Relaxed crystal structures

HfSiO4 (I41/amd), relaxed in r2SCAN:
{"group": "I4_1/amd", "origin": 2, "cell": {"a": 6.582, "c": 5.971}, "sites": [["Hf", "4a", 0, 0.75, 0.125], ["Si", "4b", 0, 0.25, 0.375], ["O", "16h", 0, 0.0654, 0.1949]]}

HfSnO4 (Cmmm), relaxed in r2SCAN:
{"group": "Cmmm", "cell": {"a": 6.831, "b": 6.779, "c": 3.201}, "sites": [["Hf", "2a", 0, 0, 0], ["Sn", "2c", 0.5, 0, 0.5], ["O", "4g", 0.3062, 0, 0], ["O", "4j", 0, 0.1957, 0.5]]}

PtHfO4 (Cmmm), relaxed in r2SCAN:
{"group": "Cmmm", "cell": {"a": 6.603, "b": 6.67, "c": 3.202}, "sites": [["Pt", "2a", 0, 0, 0], ["Hf", "2c", 0.5, 0, 0.5], ["O", "4g", 0.3024, 0, 0], ["O", "4j", 0, 0.1856, 0.5]]}

PtSnO4 (P2/m), no spin, relaxed in r2SCAN:
{"group": "P2/m", "cell": {"a": 4.622, "b": 3.197, "c": 4.666, "beta": 89.51}, "sites": [["Sn", "1a", 0, 0, 0], ["Pt", "1h", 0.5, 0.5, 0.5], ["O", "2m", 0.3022, 0, 0.3253], ["O", "2n", 0.205, 0.5, 0.8142]]}

HfGeO4 (Cmmm), relaxed in r2SCAN:
{"group": "Cmmm", "cell": {"a": 6.638, "b": 6.498, "c": 3.047}, "sites": [["Hf", "2a", 0, 0, 0], ["Ge", "2c", 0.5, 0, 0.5], ["O", "4g", 0.3163, 0, 0], ["O", "4j", 0, 0.2109, 0.5]]}

HfSn3O8 (Pmmm), relaxed in r2SCAN:
{"group": "Pmmm", "cell": {"a": 6.785, "b": 6.756, "c": 3.201}, "sites": [["Hf", "1a", 0, 0, 0], ["Sn", "1f", 0.5, 0.5, 0], ["Sn", "1d", 0.5, 0, 0.5], ["Sn", "1g", 0, 0.5, 0.5], ["O", "2i", 0.3068, 0, 0], ["O", "2k", 0.1946, 0.5, 0], ["O", "2n", 0, 0.1957, 0.5], ["O", "2p", 0.5, 0.3059, 0.5]]}

Be2HfO4 (C222), relaxed in r2SCAN:
{"group": "C222", "cell": {"a": 3.565, "b": 9.247, "c": 3.648}, "sites": [["Hf", "2a", 0, 0, 0], ["Be", "4k", 0.25, 0.25, 0.277], ["O", "4h", 0, 0.1373, 0.5], ["O", "4g", 0, 0.3577, 0]]}

HfSnO4 (P2/c), relaxed in r2SCAN:
{"group": "P2/c", "cell": {"a": 4.829, "b": 5.74, "c": 5.235, "beta": 88.89}, "sites": [["Hf", "2e", 0, 0.1734, 0.25], ["Sn", "2f", 0.5, 0.6666, 0.25], ["O", "4g", 0.2273, 0.8914, 0.4173], ["O", "4g", 0.2732, 0.3921, 0.4248]]}

HfSnO4 (P-421m), relaxed in r2SCAN:
{"group": "P-42_1m", "cell": {"a": 4.799, "c": 6.438}, "sites": [["Hf", "2c", 0, 0.5, 0.1248], ["Sn", "2c", 0, 0.5, 0.6231], ["O", "4e", 0.3062, 0.8062, 0.1274], ["O", "4e", 0.3034, 0.8034, 0.6246]]}

HfSnO4 (P21/c), relaxed in r2SCAN:
{"group": "P2_1/c", "cell": {"a": 10.447, "b": 4.842, "c": 5.719, "beta": 89.78}, "sites": [["Hf", "4e", 0.8747, -0.0016, 0.181], ["Sn", "4e", 0.3758, 0.0024, 0.1687], ["O", "4e", 0.7893, 0.284, 0.3876], ["O", "4e", 0.2885, 0.2635, 0.3988], ["O", "4e", 0.9642, 0.7297, 0.3971], ["O", "4e", 0.4593, 0.7247, 0.3909]]}

HfSnO4 (Pmmm), relaxed in r2SCAN:
{"group": "Pmmm", "cell": {"a": 6.795, "b": 6.802, "c": 3.206}, "sites": [["Hf", "1a", 0, 0, 0], ["Sn", "1f", 0.5, 0.5, 0], ["Hf", "1d", 0.5, 0, 0.5], ["Sn", "1g", 0, 0.5, 0.5], ["O", "2i", 0.3056, 0, 0], ["O", "2k", 0.1945, 0.5, 0], ["O", "2n", 0, 0.1962, 0.5], ["O", "2p", 0.5, 0.3068, 0.5]]}
